Relaxed structures from a DFT study of a Si dangling bond (backed by three Si) near the interface of Al-doped HfO2/SiO2 on Si(001)

They can include metastable forms and reference structures, such as a clean host or a free molecule. Learned potentials proposed many of the starting structures, and made any amorphous part.

A periodic cell (Al4H3Hf30O130Si122, charge -1), relaxed in HSE06:
289
Lattice="10.8885 0 0 0 10.8885 0 1.0586 -0.7859 38.2747" pbc="T T T"
O 0.2 5.346 0.005
O 8.331 7.997 0.005
O 2.993 2.778 0.159
Si 9.406 9.172 0.315
Si 1.999 1.512 0.439
Si 4.744 9.827 0.393
Si 9.973 4.237 0.498
Si 6.38 0.648 0.576
Si 1.241 6.481 0.557
Si 7.241 6.93 0.594
Si 4.124 3.82 0.681
Si 0.253 2.589 1.685
Si 8.304 10.758 1.692
Si 5.661 2.534 1.847
Si 0.126 8.125 1.756
Si 5.662 8.189 1.799
Si 3.097 10.791 1.756
Si 2.901 5.413 1.856
Si 8.42 5.359 1.858
Si 9.723 1.25 3.02
Si 1.594 9.483 3.039
Si 7.026 3.965 3.129
Si 4.312 6.789 3.13
Si 4.263 1.282 3.246
Si 1.557 3.969 3.157
Si 9.734 6.758 3.214
Si 7.064 9.41 3.2
Si 0.218 -0.068 4.417
Si 5.674 -0.092 4.515
Si 8.409 2.621 4.456
Si 0.22 5.361 4.506
Si 5.663 5.373 4.459
Si 2.919 8.126 4.464
Si 2.919 2.668 4.557
Si 8.394 8.087 4.582
Si 7.035 1.29 5.838
Si 9.733 4.001 5.849
Si 1.589 6.741 5.834
Si 9.781 9.473 5.846
Si 1.544 1.283 5.853
Si 4.307 4.04 5.851
Si 7.002 6.715 5.878
Si 4.283 9.456 5.86
Si 2.922 -0.065 7.215
Si 8.399 -0.063 7.184
Si 0.202 2.651 7.216
Si 5.666 2.661 7.186
Si 2.955 5.4 7.194
Si 8.374 5.358 7.223
Si 0.226 8.095 7.194
Si 5.637 8.091 7.22
Si 1.592 4.034 8.538
Si 7.024 9.481 8.539
Si 4.303 1.31 8.559
Si 9.728 1.286 8.566
Si 7.006 4.003 8.575
Si 4.283 6.738 8.586
Si 9.743 6.749 8.566
Si 1.559 9.451 8.564
Si 11.074 -0.085 9.918
Si 5.681 -0.044 9.916
Si 8.359 2.628 9.915
Si 2.936 2.676 9.911
Si 5.649 5.373 9.927
Si 11.137 5.394 9.906
Si 2.915 8.105 9.918
Si 8.367 8.13 9.91
Si 1.561 1.286 11.23
Si 9.759 3.995 11.194
Si 4.29 9.474 11.225
Si 7.03 1.296 11.338
Si 4.297 4.018 11.3
Si 1.578 6.764 11.315
Si 6.994 6.776 11.252
Si 9.697 9.486 11.319
Si 8.426 5.396 12.489
Si 2.956 -0.041 12.566
Si 11.06 2.61 12.576
Si 5.594 8.126 12.617
Si 5.665 2.672 12.677
Si 2.968 5.406 12.66
Si 11.074 8.133 12.656
Si 8.352 -0.067 12.757
Si 1.554 3.992 13.864
Si 7.059 4.133 13.899
Si 9.697 6.733 13.948
Si 1.585 9.52 13.944
Si 4.294 1.28 14.002
Si 9.734 1.322 14.102
Si 4.305 6.757 14.085
Si 6.911 9.449 14.062
Si 7.886 7.625 15.138
Si 2.741 2.517 15.221
Si 10.89 5.123 15.171
Si 6.226 5.904 15.199
Si 0.588 0.254 15.319
Si 8.587 3.04 15.27
Si 3.037 8.319 15.329
Si 5.265 10.533 15.412
O 9.765 4.079 15.727
O 1.643 1.417 15.756
O 4.153 9.402 15.824
H 3.349 3.177 16.402
O 0.805 5.633 16.488
H 8.237 7.945 16.541
O 7.8 2.681 16.661
O 2.265 7.786 16.676
O 6.125 5.436 16.774
O 11.152 10.448 16.77
O 5.685 0.269 16.85
Si 1.184 6.863 17.441
O 9.695 1.422 17.83
O 10.709 7.641 17.814
Si 10.508 0.081 18.142
Si 8.285 2.143 18.101
O 4.04 5.144 18.243
Si 5.588 5.591 18.271
Si 5.996 0.107 18.431
O 7.196 1.154 18.71
O 6.532 9.508 18.723
O 9.528 9.811 18.683
O 1.78 6.304 18.83
O 5.72 7.093 18.831
O 8.287 7.574 18.984
Si 9.755 8.233 18.962
O 8.532 3.275 19.23
O 6.356 4.634 19.31
O 0.658 0.415 19.354
O 4.793 0.453 19.439
Si 2.915 5.307 19.379
Si 6.814 8.107 19.44
O 2.266 3.851 19.715
Si 7.561 4.101 20.212
O 10.444 8.079 20.414
O 3.568 5.92 20.727
O 8.486 5.308 20.809
Si 11.134 0.757 20.881
O 9.506 0.981 20.965
Si 2.245 3.103 21.145
O 6.751 8.175 21.053
O 6.827 0.21 21.329
O 0.937 2.145 21.341
Hf 4.837 0.717 21.406
O 3.558 2.251 21.439
O 6.91 3.253 21.447
Si 8.288 0.457 21.864
O 0.615 10.41 21.861
O 1.885 7.905 22.206
Hf 10.866 8.583 22.227
O 3.825 10.18 22.222
O 2.082 4.281 22.277
Si 9.082 5.677 22.252
O 10.634 5.426 22.532
Hf 2.962 6.326 22.533
Al 7.596 8.474 22.499
O 8.817 9.861 22.522
O 8.95 7.295 22.645
O 8.108 1.329 23.241
O 8.158 4.805 23.293
O 5.282 1.542 23.406
Hf 6.789 2.953 23.41
O 4.173 7.555 23.516
Al 0.829 4.444 23.58
Hf 2.891 9.343 23.673
O 6.935 8.879 24.083
O 5.138 3.83 24.345
O 1.876 5.765 24.287
O 0.768 8.781 24.251
O 10.386 3.756 24.609
Hf 8.528 -0.291 24.692
O 2.693 0.359 24.683
O 10.287 0.589 24.688
O 2.009 3.181 24.68
Hf 3.849 2.144 24.797
Hf 8.738 5.035 25.266
O 6.923 6.118 25.31
Hf 5.543 7.84 25.254
O 7.521 3.362 25.387
O 3.948 9.2 25.443
Hf 11.214 2.081 25.48
O 10.178 6.271 25.795
O 7.583 0.794 25.907
O 4.296 6.196 25.933
Hf 11.018 8.118 26.04
O 9.284 9.272 26.044
Hf 2.47 5.153 26.095
Hf 5.707 4.681 26.166
O 4.457 1.236 26.488
O 3.86 3.705 26.632
Hf 2.991 -0.265 26.742
O 1.619 1.433 26.873
O 1.528 6.741 27.026
O 6.26 8.429 27.031
O 1.438 9.278 27.132
Hf 8.07 2.2 27.219
O 10.083 2.189 27.203
O 0.956 4.225 27.153
O 8.67 4.596 27.362
O 6.255 3.192 27.601
O 6.103 5.796 27.926
O 10.011 7.646 27.885
Hf 10.415 5.619 28.022
Hf 8.733 9.245 28.062
O 3.827 9.041 28.242
O 7.944 0.319 28.368
Hf 4.438 2.333 28.358
Hf 0.992 2.569 28.533
O 3.097 0.718 28.634
Hf 2.035 7.934 28.678
Hf 5.611 7.631 28.756
O 3.611 6.569 29.04
O 2.785 3.355 29.123
O 10.224 9.977 29.084
Hf 7.103 4.66 29.214
O 7.955 2.773 29.445
O 7.642 8.213 29.351
O 5.425 0.886 29.518
O 10.839 4.054 29.49
O 11.655 6.539 29.613
O 5.22 3.838 29.842
O 8.916 5.724 29.779
Hf 3.857 -0.611 29.957
Hf 7.407 1.02 30.121
O 1.875 9.428 30.148
O 0.844 1.491 30.323
Hf 3.61 4.983 30.253
O 6.458 6.274 30.454
O 5.056 8.641 30.499
Hf 10.952 -0.442 30.793
Al 8.085 7.06 30.759
Hf 10.943 5.32 31.073
O 8.92 0.153 31.167
O 1.98 4.821 31.463
O 3.825 -0.11 31.84
O 4.047 6.12 31.833
O 6.562 0.278 31.86
Al 1.224 2.179 31.945
O 9.48 6.598 32.043
O 7.488 8.218 32.018
O 10.11 9.137 32.24
Hf 5.44 7.596 32.301
O 10.886 3.45 32.376
O 0.931 7.027 32.534
Si 5.151 -0.014 32.716
O 11.466 0.641 32.656
O 2.77 2.465 32.654
Hf 7.964 9.993 32.794
Si 10.389 7.677 32.916
O 7.288 3.436 33.164
O 6.28 6.028 33.233
Hf 2.566 6.01 33.287
O 5.695 9.454 33.273
O 3.537 7.986 33.382
O 5.121 1.382 33.493
O 9.172 1.416 33.619
O 4.695 3.913 33.566
Si 3.947 2.473 33.743
Si 6.201 4.538 33.788
Si 10.958 3.705 34.05
Si 10.688 0.924 34.064
Si 8.301 2.714 34.237
O 1.066 4.907 34.218
O 10.119 7.96 34.503
O 9.429 3.845 34.578
O 3.512 -0.459 34.685
O 7.626 -0.469 34.702
O 11.424 2.242 34.654
Si 3.218 8.844 34.744
O 10.666 -0.372 34.995
O 3.468 5.865 35.026
O 1.628 8.626 34.974
O 3.501 2.089 35.258
O 6.64 4.561 35.323
O 7.511 2.037 35.447
Si 11.022 8.982 35.457
Si 7.094 0.513 35.89
Si 3.891 0.622 35.883
O 4.04 8.205 35.964
O 5.482 0.482 36.141
Si 3.914 6.633 36.365
Si 6.388 4.929 36.86
O 5.318 6.122 36.94
O 10.867 8.86 37.039
O 2.917 0.237 37.122
O 7.856 0.242 37.276
O 7.762 5.405 37.512
O 2.809 6.487 37.508
H 10.381 2.906 37.551
O 5.843 3.614 37.586

A periodic cell (Al8H7Hf60O260Si244, charge +1), relaxed in HSE06:
579
Lattice="10.8885 10.8885 0 -10.8885 10.8885 0 1.0586 -0.7859 38.2747" pbc="T T T"
O -2.554 18.912 -0.002
O -7.897 13.693 0.146
O 2.996 13.695 0.167
Si -1.484 9.191 0.289
Si -1.452 20.071 0.28
Si -8.904 12.442 0.4
Si 1.968 12.469 0.396
Si -0.914 4.253 0.469
Si 1.239 6.495 0.544
Si -0.915 15.122 0.464
Si 1.238 17.379 0.525
Si -3.573 17.778 0.536
Si -3.624 6.924 0.563
Si -4.418 11.643 0.571
Si 6.539 11.707 0.581
Si -6.069 9.927 0.652
Si -6.772 14.732 0.675
Si 4.119 14.752 0.666
Si 4.906 10.015 1.055
Si 0.248 2.609 1.667
Si 0.098 8.122 1.743
Si -2.564 10.765 1.705
Si 8.368 10.775 1.696
Si 0.236 13.49 1.688
Si 0.126 19.017 1.743
Si -2.458 5.368 1.845
Si 5.693 8.018 1.835
Si -5.19 8.122 1.835
Si -7.88 10.85 1.794
Si 2.926 10.852 1.837
Si 2.869 5.403 1.859
Si -5.236 13.456 1.856
Si 5.667 13.494 1.857
Si -2.454 16.228 1.855
Si 2.886 16.32 1.851
Si -1.144 1.282 3.034
Si -1.168 12.149 3.033
Si -3.841 4.002 3.146
Si 1.523 9.44 3.091
Si -9.322 9.472 3.056
Si -3.863 14.864 3.138
Si 1.545 14.872 3.145
Si 1.54 3.964 3.162
Si 4.251 6.742 3.178
Si -6.604 6.784 3.15
Si -1.167 6.764 3.215
Si -3.824 9.429 3.216
Si 7.045 9.468 3.186
Si -1.162 17.654 3.196
Si -6.616 12.182 3.262
Si 4.301 12.194 3.261
Si -10.681 10.823 4.434
Si -2.479 2.635 4.469
Si -5.236 5.381 4.475
Si 0.206 5.363 4.51
Si -7.98 8.134 4.482
Si 2.902 8.127 4.498
Si -5.221 10.8 4.542
Si 0.186 10.825 4.453
Si -2.485 13.518 4.469
Si -5.236 16.246 4.486
Si 0.205 16.257 4.507
Si -2.513 8.084 4.589
Si 5.667 10.809 4.56
Si -7.987 13.548 4.561
Si 2.891 13.559 4.553
Si -2.532 18.962 4.563
Si 9.742 9.478 5.832
Si 4.298 14.921 5.849
Si 1.573 17.631 5.836
Si 1.534 1.281 5.867
Si -1.16 4.011 5.864
Si 4.288 4.025 5.864
Si -3.899 6.72 5.893
Si 1.568 6.732 5.851
Si 6.98 6.716 5.888
Si -6.616 9.46 5.878
Si -1.138 9.469 5.865
Si 4.269 9.457 5.883
Si -3.859 12.187 5.852
Si 1.534 12.169 5.864
Si 7.04 12.197 5.858
Si -1.162 14.898 5.855
Si 0.194 2.654 7.229
Si -2.525 5.362 7.238
Si 2.941 5.394 7.208
Si -5.264 8.093 7.236
Si 0.207 8.095 7.209
Si 5.626 8.092 7.239
Si -7.979 10.824 7.232
Si -2.506 10.829 7.204
Si 2.91 10.829 7.235
Si 8.387 10.827 7.2
Si -5.235 13.548 7.204
Si 0.194 13.547 7.225
Si 5.652 13.554 7.202
Si -2.522 16.251 7.232
Si 2.937 16.283 7.196
Si 0.194 18.982 7.189
Si 1.581 14.924 8.548
Si -1.169 1.288 8.575
Si -3.895 4.009 8.586
Si 1.58 4.033 8.553
Si -6.62 6.733 8.588
Si 4.269 6.735 8.596
Si -1.159 6.75 8.583
Si -9.356 9.451 8.563
Si -3.88 9.482 8.554
Si 1.543 9.451 8.575
Si 7.011 9.483 8.553
Si -6.599 12.198 8.574
Si -1.168 12.178 8.573
Si 4.292 12.202 8.574
Si -3.895 14.898 8.582
Si -1.16 17.641 8.577
Si 0.173 -0.084 9.93
Si -2.541 2.63 9.924
Si 2.924 2.677 9.927
Si -5.253 5.376 9.938
Si 0.235 5.393 9.921
Si 5.638 5.376 9.939
Si -7.996 8.101 9.917
Si -2.535 8.133 9.926
Si 2.901 8.104 9.928
Si 8.354 8.132 9.925
Si -5.223 10.844 9.931
Si 0.174 10.808 9.931
Si 5.668 10.845 9.931
Si -2.538 13.522 9.921
Si 2.923 13.568 9.926
Si 0.235 16.283 9.917
Si 1.549 1.288 11.239
Si -1.143 3.995 11.203
Si -6.619 9.471 11.224
Si 4.276 9.474 11.231
Si 1.549 12.178 11.239
Si -1.142 14.886 11.202
Si 4.286 4.021 11.31
Si -3.911 6.78 11.261
Si 1.565 6.765 11.326
Si 6.979 6.781 11.263
Si -1.204 9.489 11.33
Si 9.684 9.489 11.33
Si -3.869 12.186 11.343
Si 7.019 12.185 11.346
Si 4.286 14.91 11.311
Si 1.563 17.653 11.323
Si -2.478 5.397 12.496
Si -2.476 16.287 12.497
Si 0.159 2.611 12.584
Si -5.312 8.13 12.624
Si 5.581 8.13 12.628
Si -7.946 10.845 12.573
Si 2.943 10.848 12.575
Si 0.16 13.501 12.584
Si 2.958 5.409 12.671
Si 0.173 8.136 12.667
Si -5.233 13.562 12.685
Si 5.654 13.562 12.686
Si 2.956 16.298 12.67
Si 0.173 19.024 12.666
Si -2.547 10.827 12.768
Si 8.341 10.825 12.77
Si 1.543 3.993 13.866
Si -3.843 4.133 13.905
Si 1.544 14.883 13.866
Si -3.842 15.021 13.904
Si -1.205 6.734 13.951
Si -9.315 9.518 13.951
Si 1.574 9.519 13.951
Si -6.604 12.169 14
Si 4.284 12.17 14.004
Si -1.204 17.622 13.954
Si -1.164 1.324 14.107
Si -6.594 6.759 14.09
Si 4.296 6.758 14.092
Si -3.991 9.453 14.063
Si 6.9 9.452 14.068
Si -1.163 12.213 14.106
Si -3.014 7.63 15.14
Si 7.876 7.629 15.145
Si 2.734 2.52 15.224
Si -0.008 5.125 15.178
Si -4.674 5.903 15.205
Si 6.216 5.902 15.206
Si 2.733 13.411 15.226
Si -0.006 16.013 15.179
Si 0.579 0.255 15.327
Si -2.313 3.041 15.279
Si -7.864 8.321 15.341
Si 3.025 8.321 15.341
Si 0.579 11.144 15.328
Si -2.312 13.93 15.279
Si -5.634 10.538 15.421
Si 5.255 10.538 15.422
O 1.636 1.419 15.748
O -1.132 4.079 15.724
O 1.634 12.311 15.749
O -1.131 14.967 15.725
O -6.748 9.409 15.819
O 4.141 9.408 15.821
H 3.347 3.184 16.399
H 3.345 14.075 16.402
O 0.803 5.64 16.481
H -2.659 7.96 16.538
H 8.231 7.957 16.542
O 0.805 16.527 16.482
O 2.254 7.789 16.68
O -3.101 13.567 16.659
O 7.787 13.568 16.66
O 2.255 18.678 16.68
O -4.779 5.432 16.769
O 6.11 5.43 16.77
O 0.256 10.449 16.769
O 11.144 10.448 16.769
O -5.209 11.169 16.846
O 5.68 11.169 16.848
Si 1.171 6.866 17.45
Si 1.172 17.754 17.45
O -1.2 1.424 17.815
O -0.196 7.641 17.804
O -1.199 12.314 17.815
O -0.195 18.528 17.804
Si -0.391 10.972 18.145
Si 10.497 10.971 18.145
Si -2.608 13.031 18.103
Si 8.281 13.031 18.103
O 4.024 5.144 18.231
O 4.025 16.032 18.231
Si -5.316 5.59 18.272
Si 5.572 5.589 18.272
Si -4.901 10.999 18.433
Si 5.988 11 18.435
O -4.376 9.506 18.707
O 6.515 9.507 18.708
O -1.373 9.812 18.673
O 9.515 9.811 18.672
O -3.693 12.036 18.705
O 7.195 12.038 18.707
O 1.766 6.301 18.831
O -5.183 7.094 18.817
O 5.705 7.095 18.815
O 1.767 17.189 18.832
O -2.617 7.577 18.966
O 8.271 7.576 18.966
Si -1.149 8.234 18.956
Si -1.149 19.122 18.956
O -2.362 3.281 19.222
O -2.365 14.169 19.221
O 0.651 0.416 19.349
O 0.651 11.305 19.35
O -4.546 15.522 19.304
O 6.345 15.521 19.302
Si 2.905 5.302 19.376
Si -4.09 8.108 19.431
Si 6.799 8.107 19.431
O -6.107 11.354 19.429
O 4.781 11.354 19.43
Si 2.906 16.19 19.376
O 2.257 3.847 19.708
O 2.259 14.734 19.708
Si -3.336 4.105 20.207
Si -3.338 14.993 20.207
O -0.458 8.077 20.404
O -0.458 18.965 20.404
O 3.566 5.916 20.718
O 3.567 16.804 20.718
O -2.414 5.315 20.8
O -2.416 16.203 20.799
Si 0.238 0.757 20.878
Si 0.237 11.646 20.879
O -4.15 8.177 21.041
O 6.738 8.176 21.041
O -1.391 11.87 20.953
O 9.498 11.869 20.95
Si 2.236 3.104 21.142
Si 2.235 13.992 21.142
O 0.928 2.144 21.339
O -4.07 11.101 21.317
O 6.818 11.1 21.316
O 0.928 13.033 21.34
Hf -6.06 11.612 21.4
Hf 4.829 11.612 21.401
O -7.339 13.146 21.442
O 3.548 13.145 21.445
O -3.985 14.142 21.439
O 6.905 14.143 21.439
O 0.607 10.408 21.855
Si -2.609 11.347 21.853
Si 8.28 11.347 21.851
O 0.606 21.296 21.854
Si -1.817 5.684 22.243
O 1.879 7.906 22.193
Hf -0.031 8.58 22.219
O -7.073 10.184 22.21
O 3.817 10.183 22.21
Si -1.818 16.572 22.242
O 1.878 18.795 22.193
Hf -0.031 19.469 22.218
O 2.069 4.287 22.269
O 2.069 15.177 22.268
O -0.264 5.439 22.527
Hf 2.956 6.328 22.523
Al -3.303 8.479 22.487
Al 7.585 8.479 22.486
O -2.081 9.864 22.511
O 8.807 9.864 22.51
O -0.266 16.326 22.526
Hf 2.956 17.218 22.522
O -1.951 7.3 22.638
O -1.952 18.188 22.637
O -2.787 12.218 23.232
O 8.103 12.22 23.229
O -2.737 4.807 23.283
O -2.74 15.695 23.282
O -5.61 12.432 23.397
O 5.28 12.432 23.396
Hf -4.103 13.842 23.401
Hf 6.788 13.844 23.4
O -6.723 7.562 23.506
O 4.166 7.56 23.507
Al 0.82 4.455 23.571
Al 0.819 15.343 23.569
Hf -8.007 9.346 23.658
Hf 2.883 9.345 23.657
O -3.962 8.885 24.072
O 6.925 8.883 24.071
O 0.763 8.781 24.24
O 0.762 19.671 24.239
O 1.868 5.773 24.278
O -5.754 14.719 24.342
O 5.136 14.72 24.34
O 1.868 16.661 24.276
O -0.505 3.762 24.603
O -0.507 14.648 24.6
O 2.009 3.191 24.679
Hf -2.368 10.597 24.679
Hf 8.521 10.599 24.677
O -8.207 11.255 24.673
O 2.682 11.254 24.671
O -0.607 11.473 24.675
O 10.282 11.476 24.675
O 2.009 14.078 24.675
Hf -7.044 13.037 24.781
Hf 3.845 13.037 24.778
Hf -5.354 7.847 25.237
Hf 5.535 7.846 25.237
Hf -2.158 5.042 25.254
O -3.97 6.124 25.302
O 6.918 6.123 25.303
Hf -2.158 15.929 25.251
O -6.95 9.206 25.432
O 3.94 9.206 25.431
O -3.37 14.256 25.381
O 7.521 14.257 25.38
Hf 0.323 2.08 25.46
Hf 0.323 12.967 25.457
O -0.718 6.272 25.807
O -0.716 17.159 25.798
O 4.291 6.199 25.924
O -3.307 11.688 25.896
O 7.58 11.689 25.893
O 4.29 17.088 25.922
Hf 0.131 8.121 26.028
O -1.609 9.267 26.034
O 9.278 9.269 26.03
Hf 0.127 19.01 26.026
Hf 2.467 5.155 26.083
Hf 2.467 16.045 26.08
Hf 5.702 4.687 26.157
Hf 5.701 15.577 26.155
O -6.439 12.132 26.477
O 4.451 12.132 26.474
O 3.856 3.713 26.637
O 3.856 14.602 26.633
Hf -7.905 10.63 26.722
Hf 2.984 10.63 26.72
O 1.612 1.439 26.864
O 1.612 12.327 26.861
O 1.531 6.747 27.016
O -4.637 8.438 27.017
O 6.255 8.437 27.019
O 1.527 17.635 27.014
O 1.435 9.285 27.122
O 1.433 20.173 27.121
O -0.806 2.196 27.188
O 0.955 4.236 27.16
Hf -2.82 13.097 27.2
O -0.806 13.083 27.186
Hf 8.068 13.098 27.198
O 0.956 15.123 27.155
O -2.225 4.602 27.358
O -2.224 15.489 27.355
O -4.635 14.088 27.599
O 6.253 14.088 27.596
O -4.789 5.804 27.92
O 6.099 5.804 27.922
O -0.858 7.659 27.893
O -0.873 18.542 27.883
Hf -0.481 5.625 28.007
Hf 8.727 9.245 28.042
Hf -2.15 9.251 28.046
Hf -0.481 16.512 28
O -7.067 9.045 28.235
O 3.822 9.042 28.236
Hf -6.458 13.229 28.342
Hf 4.431 13.228 28.337
O -2.943 11.21 28.354
O 7.945 11.21 28.352
Hf 0.983 2.572 28.513
Hf 0.982 13.46 28.51
O -7.796 11.614 28.623
O 3.094 11.612 28.619
Hf -5.281 7.64 28.734
Hf 5.603 7.638 28.736
Hf 2.029 7.938 28.662
Hf 2.029 18.827 28.66
O 3.608 6.576 29.034
O 3.608 17.465 29.029
O 2.776 3.358 29.124
O -0.664 9.995 29.075
O 10.217 9.982 29.076
O 2.777 14.244 29.119
Hf -3.789 4.664 29.201
Hf -3.793 15.55 29.204
O -3.246 8.218 29.334
O 7.636 8.216 29.336
O -2.938 13.665 29.441
O 7.951 13.667 29.439
O -0.062 4.049 29.491
O -5.466 11.781 29.511
O 5.422 11.781 29.508
O -0.065 14.937 29.483
O 0.776 6.532 29.616
O 0.768 17.424 29.608
O 5.212 3.852 29.839
O -1.971 5.729 29.772
O 5.213 14.74 29.833
O -1.975 16.614 29.773
Hf -7.036 10.285 29.938
Hf 3.851 10.286 29.936
O -9.018 9.434 30.14
O 1.872 9.435 30.142
Hf -3.484 11.91 30.098
Hf 7.403 11.913 30.094
Hf 3.597 4.985 30.236
Hf 3.597 15.872 30.226
O 0.84 1.492 30.315
O 0.847 12.385 30.316
O -4.429 6.286 30.456
O 6.453 6.284 30.458
O -5.831 8.647 30.487
O 5.054 8.649 30.49
Al -2.796 7.067 30.734
Al 8.084 7.065 30.734
Hf 0.074 10.456 30.774
Hf 10.959 10.45 30.769
Hf 0.041 16.206 31.043
Hf 0.053 5.315 31.052
O -1.969 11.042 31.165
O 8.917 11.045 31.162
O 1.977 4.815 31.479
O 1.971 15.708 31.465
O 4.04 6.118 31.833
O -7.062 10.782 31.829
O 3.824 10.793 31.826
O -4.321 11.167 31.85
O 6.565 11.173 31.848
O 4.049 16.992 31.825
Al 1.227 2.183 31.928
Al 1.233 13.078 31.929
O -1.392 6.606 32.036
O -3.388 8.221 32.002
O 7.494 8.224 32
O -1.408 17.491 32.034
O -0.767 9.146 32.246
O 10.106 9.147 32.246
Hf -5.438 7.584 32.259
Hf 5.444 7.59 32.266
O 0.003 3.445 32.397
O -0.001 14.335 32.384
O 0.937 17.931 32.536
O 0.951 7.032 32.563
O 0.587 0.643 32.652
O 2.77 2.449 32.655
Si -5.729 10.863 32.69
Si 5.157 10.866 32.685
O 0.591 11.541 32.653
O 2.774 13.35 32.666
Hf -2.91 9.991 32.761
Hf 7.979 9.992 32.753
Si -0.487 7.681 32.908
Si -0.501 18.567 32.901
O -4.592 6.023 33.221
O 6.287 6.027 33.225
O -3.595 14.321 33.174
O 7.311 14.313 33.176
Hf 2.57 5.996 33.285
O -5.198 9.441 33.257
O 5.683 9.446 33.257
Hf 2.555 16.892 33.254
O -7.352 7.97 33.37
O 3.547 7.968 33.41
O -5.765 12.242 33.508
O 5.121 12.232 33.525
O 4.696 3.903 33.552
O -1.708 12.3 33.633
O 9.18 12.294 33.638
O 4.722 14.779 33.556
Si 3.954 2.46 33.728
Si 3.961 13.352 33.735
Si -4.691 15.427 33.766
Si 6.216 15.423 33.766
Si 0.076 14.596 34.048
Si -0.182 0.922 34.056
Si 0.089 3.696 34.062
Si -0.181 11.819 34.056
Si -2.575 13.599 34.234
Si 8.322 13.595 34.245
O 1.068 15.801 34.23
O 1.096 4.888 34.252
O -0.753 7.967 34.505
O -0.761 18.845 34.5
O -1.441 3.83 34.609
O -1.455 14.731 34.591
O 0.546 2.23 34.674
Si -7.66 8.83 34.721
O -7.379 10.417 34.687
O -3.262 10.414 34.692
O 3.493 10.421 34.697
O 7.619 10.403 34.688
O 0.539 13.136 34.669
Si 3.235 8.83 34.757
O 3.502 5.866 35.05
O 1.655 8.6 35.036
O -0.185 10.524 34.998
O 10.686 10.516 34.997
O 3.481 16.723 35.009
O 1.646 19.496 34.997
O 3.519 2.089 35.258
O -4.255 4.568 35.314
O 3.526 12.984 35.269
O -4.29 15.459 35.318
Si 0.15 8.987 35.445
Si 0.147 19.869 35.43
O -3.379 12.933 35.454
O 7.513 12.918 35.463
Si 7.081 11.39 35.843
O -6.833 8.192 35.948
Si -3.795 11.403 35.854
Si -6.987 11.506 35.855
Si 3.897 11.508 35.856
O 4.081 8.233 36.002
O -5.401 11.347 36.169
O 5.48 11.324 36.183
Si 3.913 17.505 36.327
Si 3.942 6.649 36.365
Si -4.502 4.946 36.835
Si 6.388 4.957 36.84
O -5.576 6.133 36.962
O 5.359 6.186 36.985
O -0.027 8.888 37.039
O -0.015 19.764 37.027
O -7.957 11.127 37.114
O 2.929 11.136 37.123
O 7.828 11.053 37.247
O -3.033 11.107 37.253
H -0.514 2.919 37.531
O -3.126 5.421 37.495
O 2.854 6.518 37.536
H -5.299 8.82 37.516
H -0.512 13.79 37.524
O -3.1 16.303 37.472
O 2.812 17.386 37.492
O 5.864 14.518 37.587
O -5.031 14.551 37.613
O 1.259 4.579 38.259
O -1.509 7.235 38.268
O 1.254 15.452 38.267
